Relaxed structures: P4/nmm Bi2OS2(001) on I41/amd HfSiO4(100)

5 cells of Bi2OS2(001) on 2 of HfSiO4(100), with [2-10] along [01-1]; the film is strained by +5.0% and −4.5% in the plane and +0.1% along its normal. The learned potential PET-MAD placed the film on the substrate, for up to three pairs of terminations. DFT then relaxed up to 6 Å on each side of the interface, with the rest of the substrate held and the rest of the film rigid, and the same atoms of each slab alone.

The interface (40 Bi, 24 Hf, 116 O, 40 S and 24 Si atoms), relaxed in r2SCAN+rVV10:
244
Lattice="5.9625 6.557 0 -5.9625 6.557 0 0 0 60.48" pbc="T T F"
O -1.241 3.277 7.425
O -0.252 6.557 7.425
O 5.711 6.558 7.425
O -1.241 9.834 7.425
O 1.11 2.094 8.477
Si -0.037 3.277 8.482
O 1.108 4.462 8.476
O -2.601 5.371 8.477
O 3.361 5.371 8.477
Si -1.455 6.555 8.482
Si 4.507 6.555 8.482
O -2.6 7.739 8.479
O 3.362 7.739 8.479
O 1.11 8.651 8.477
Si -0.037 9.834 8.482
O 1.108 11.019 8.476
Hf -2.912 3.277 8.659
Hf -4.543 6.556 8.659
Hf 1.419 6.556 8.659
Hf -2.912 9.835 8.659
O -1.015 3.279 9.831
O -0.475 6.555 9.831
O 5.488 6.555 9.831
O -1.015 9.836 9.831
O 2.587 3.279 10.678
O -4.08 6.555 10.679
O 1.883 6.555 10.679
O 2.587 9.836 10.678
O 0.427 2.063 11.894
Hf -1.469 3.279 11.882
Si 1.5 3.277 11.891
O 0.428 4.492 11.895
O -1.919 5.342 11.894
O 4.044 5.342 11.894
Si -2.991 6.556 11.89
Hf -0.022 6.557 11.882
Si 2.972 6.556 11.89
Hf 5.941 6.557 11.882
O -1.919 7.771 11.894
O 4.043 7.771 11.894
O 0.427 8.62 11.894
Hf -1.469 9.836 11.882
Si 1.5 9.834 11.891
O 0.428 11.049 11.895
O 2.567 3.279 13.106
O -4.058 6.557 13.106
O 1.904 6.557 13.106
O 2.567 9.835 13.106
O -1.077 3.278 13.958
O -0.414 6.557 13.958
O 5.549 6.557 13.958
O -1.077 9.835 13.958
O 1.077 2.065 15.171
Hf -2.981 3.278 15.171
Si 0 3.279 15.171
Hf 2.981 3.278 15.171
O 1.077 4.492 15.171
O -2.567 5.344 15.171
O 3.395 5.344 15.171
Hf -4.472 6.557 15.171
Si -1.491 6.557 15.171
Hf 1.491 6.557 15.171
Si 4.472 6.557 15.171
O -2.567 7.77 15.171
O 3.395 7.77 15.171
O 1.077 8.622 15.171
Si 0 9.835 15.171
O 1.077 11.049 15.171
O -1.077 3.278 16.384
O -0.414 6.557 16.384
O 5.549 6.557 16.384
O -1.077 9.835 16.384
O 2.567 3.279 17.236
O -4.058 6.557 17.236
O 1.904 6.557 17.236
O 2.567 9.835 17.236
Hf 0 0 18.449
O 0.414 2.065 18.449
Hf -1.491 3.279 18.449
Si 1.491 3.279 18.449
O 0.414 4.492 18.449
O -1.904 5.344 18.449
O 4.058 5.344 18.449
Si -2.981 6.557 18.449
Hf 0 6.557 18.449
Si 2.981 6.557 18.449
O -1.904 7.77 18.449
O 4.058 7.77 18.449
O 0.414 8.622 18.449
Hf -1.491 9.835 18.449
Si 1.491 9.835 18.449
O 0.414 11.049 18.449
O 2.567 3.279 19.663
O -4.058 6.557 19.663
O 1.904 6.557 19.663
O 2.567 9.835 19.663
O -1.077 3.278 20.515
O -0.414 6.557 20.515
O 5.549 6.557 20.515
O -1.077 9.835 20.515
O 1.063 2.061 21.726
Hf -2.984 3.28 21.739
Si -0.016 3.277 21.748
Hf 2.957 3.276 21.719
O 1.061 4.491 21.724
O -2.551 5.342 21.724
O 3.406 5.338 21.725
Hf -4.449 6.557 21.718
Si -1.473 6.556 21.748
Hf 1.495 6.553 21.743
Si 4.473 6.556 21.718
O -2.553 7.771 21.728
O 3.407 7.773 21.729
O 1.064 8.618 21.73
Si -0.001 9.835 21.717
O 1.066 11.052 21.725
O 5.573 6.559 22.922
O -1.104 9.832 22.92
O -1.08 3.28 22.981
O -0.407 6.549 22.979
O 2.511 3.292 23.774
O -4.007 6.537 23.771
O 1.953 6.551 23.778
O 2.524 9.834 23.772
Hf -5.909 6.551 24.919
Hf -1.545 9.832 24.917
Si 1.488 9.834 25.042
O 0.366 11.023 25.036
O 0.423 2.077 25.098
Hf -1.53 3.262 25.077
Si 1.532 3.28 25.104
O 4.112 5.366 25.056
Si -3.019 6.548 25.092
Hf 0.042 6.564 25.08
Si 2.981 6.551 25.06
O 4.12 7.734 25.085
O -1.913 7.752 25.084
O 0.352 8.651 25.079
O 0.399 4.468 25.181
O -1.893 5.355 25.166
O 2.731 3.316 26.179
O -4.21 6.529 26.178
O 1.845 6.586 26.179
O 2.62 9.789 26.167
S -0.283 6.891 27.949
S -1.229 2.963 27.996
Bi 2.202 8.458 28.52
Bi 1.082 4.535 28.559
S 0.976 10.847 28.602
Bi -0.108 0.556 28.673
S 3.481 5.648 28.696
Bi -2.67 5.83 28.657
Bi -1.429 9.779 28.731
S -3.729 8.252 29.008
S 0.94 4.453 31.046
S 2.218 8.343 31.042
S -0.229 0.504 31.144
S -2.5 5.658 31.134
S -1.349 9.606 31.195
Bi -1.375 3.084 32.465
Bi 3.395 5.706 32.465
Bi -0.183 7.018 32.465
Bi -3.76 8.329 32.465
Bi 1.01 10.952 32.465
O 2.799 3.736 33.683
O -0.778 5.047 33.683
O -4.356 6.359 33.683
O 3.991 7.67 33.683
O 0.414 8.981 33.683
O 0.413 2.424 33.758
O -3.165 3.735 33.758
O 1.605 6.358 33.758
O -1.972 7.669 33.758
O -0.78 11.604 33.758
Bi -0.182 0.457 34.976
Bi 1.01 4.391 34.976
Bi -2.567 5.702 34.976
Bi 2.203 8.325 34.976
Bi -1.375 9.637 34.976
S -1.374 3.081 36.333
S 3.396 5.704 36.333
S -0.182 7.015 36.333
S -3.759 8.326 36.333
S 1.011 10.949 36.333
Bi -1.376 3.079 38.84
Bi 3.394 5.702 38.84
Bi -0.183 7.014 38.84
Bi -3.761 8.325 38.84
Bi 1.009 10.948 38.84
S -0.182 0.451 39.203
S 1.011 4.385 39.203
S -2.567 5.696 39.203
S 2.203 8.319 39.203
S -1.374 9.63 39.203
S -1.375 3.072 42.178
S 3.396 5.695 42.178
S -0.182 7.006 42.178
S -3.759 8.317 42.178
S 1.01 10.94 42.178
Bi -0.184 0.466 42.541
Bi 1.008 4.4 42.541
Bi -2.569 5.711 42.541
Bi 2.201 8.334 42.541
Bi -1.377 9.645 42.541
S -0.182 0.457 45.048
S 1.01 4.392 45.048
S -2.567 5.703 45.048
S 2.203 8.326 45.048
S -1.375 9.637 45.048
Bi -1.375 3.084 46.405
Bi 3.395 5.706 46.405
Bi -0.183 7.018 46.405
Bi -3.76 8.329 46.405
Bi 1.01 10.952 46.405
O 2.799 3.736 47.623
O -0.778 5.047 47.623
O -4.356 6.359 47.623
O 3.991 7.67 47.623
O 0.414 8.981 47.623
O 0.413 2.424 47.698
O -3.165 3.735 47.698
O 1.605 6.358 47.698
O -1.972 7.669 47.698
O -0.78 11.604 47.698
Bi -0.182 0.457 48.916
Bi 1.01 4.391 48.916
Bi -2.567 5.702 48.916
Bi 2.203 8.325 48.916
Bi -1.375 9.637 48.916
S -1.38 3.086 50.259
S 3.39 5.708 50.259
S -0.187 7.02 50.259
S -3.765 8.331 50.259
S 1.005 10.954 50.259
Bi -1.38 3.14 52.751
Bi 3.39 5.763 52.751
Bi -0.188 7.074 52.751
Bi -3.765 8.386 52.751
Bi 1.005 11.008 52.751
S -0.135 0.291 53.126
S 1.058 4.225 53.126
S -2.519 5.536 53.126
S 2.251 8.159 53.126
S -1.327 9.47 53.126

The strained slab of P4/nmm Bi2OS2(001) alone (40 Bi, 20 O and 40 S atoms), relaxed in r2SCAN+rVV10:
100
Lattice="5.9625 6.557 0 -5.9625 6.557 0 0 0 38.4" pbc="T T F"
S -1.316 2.816 6.753
S 3.454 5.438 6.753
S -0.124 6.75 6.753
S -3.701 8.061 6.753
S 1.069 10.684 6.753
Bi -0.18 0.436 7.148
Bi 1.013 4.37 7.148
Bi -2.565 5.681 7.148
Bi 2.205 8.304 7.148
Bi -1.372 9.616 7.148
S -0.17 0.394 9.64
S 1.023 4.328 9.64
S -2.554 5.64 9.64
S 2.216 8.263 9.64
S -1.362 9.574 9.64
Bi -1.364 3.015 10.985
Bi 3.406 5.637 10.985
Bi -0.171 6.949 10.985
Bi -3.749 8.26 10.985
Bi 1.021 10.883 10.985
O 2.81 3.667 12.203
O -0.767 4.978 12.203
O -4.345 6.29 12.203
O 4.003 7.601 12.203
O 0.425 8.912 12.203
O 0.424 2.355 12.278
O -3.154 3.666 12.278
O 1.617 6.289 12.278
O -1.961 7.6 12.278
O -0.769 11.535 12.278
Bi -0.171 0.388 13.496
Bi 1.022 4.322 13.496
Bi -2.556 5.633 13.496
Bi 2.214 8.256 13.496
Bi -1.363 9.568 13.496
S -1.363 3.012 14.853
S 3.407 5.635 14.853
S -0.17 6.946 14.853
S -3.748 8.257 14.853
S 1.022 10.88 14.853
Bi -1.365 3.01 17.361
Bi 3.405 5.633 17.361
Bi -0.172 6.945 17.361
Bi -3.75 8.256 17.361
Bi 1.02 10.879 17.361
S -0.171 0.382 17.723
S 1.022 4.316 17.723
S -2.555 5.627 17.723
S 2.214 8.25 17.723
S -1.363 9.561 17.723
S -1.363 3.003 20.698
S 3.407 5.626 20.698
S -0.171 6.937 20.698
S -3.748 8.248 20.698
S 1.022 10.871 20.698
Bi -0.173 0.397 21.061
Bi 1.02 4.331 21.061
Bi -2.558 5.642 21.061
Bi 2.212 8.265 21.061
Bi -1.365 9.576 21.061
S -0.171 0.388 23.568
S 1.022 4.323 23.568
S -2.556 5.634 23.568
S 2.214 8.257 23.568
S -1.364 9.568 23.568
Bi -1.364 3.015 24.925
Bi 3.406 5.637 24.925
Bi -0.171 6.949 24.925
Bi -3.749 8.26 24.925
Bi 1.021 10.883 24.925
O 2.81 3.667 26.143
O -0.767 4.978 26.143
O -4.345 6.29 26.143
O 4.003 7.601 26.143
O 0.425 8.912 26.143
O 0.424 2.355 26.218
O -3.154 3.666 26.218
O 1.617 6.289 26.218
O -1.961 7.6 26.218
O -0.769 11.535 26.218
Bi -0.171 0.388 27.436
Bi 1.022 4.322 27.436
Bi -2.556 5.633 27.436
Bi 2.214 8.256 27.436
Bi -1.363 9.568 27.436
S -1.369 3.017 28.779
S 3.401 5.639 28.779
S -0.176 6.951 28.779
S -3.753 8.262 28.779
S 1.016 10.885 28.779
Bi -1.369 3.071 31.271
Bi 3.401 5.694 31.271
Bi -0.176 7.005 31.271
Bi -3.754 8.317 31.271
Bi 1.016 10.939 31.271
S -0.123 0.222 31.647
S 1.069 4.156 31.647
S -2.508 5.467 31.647
S 2.262 8.09 31.647
S -1.316 9.401 31.647
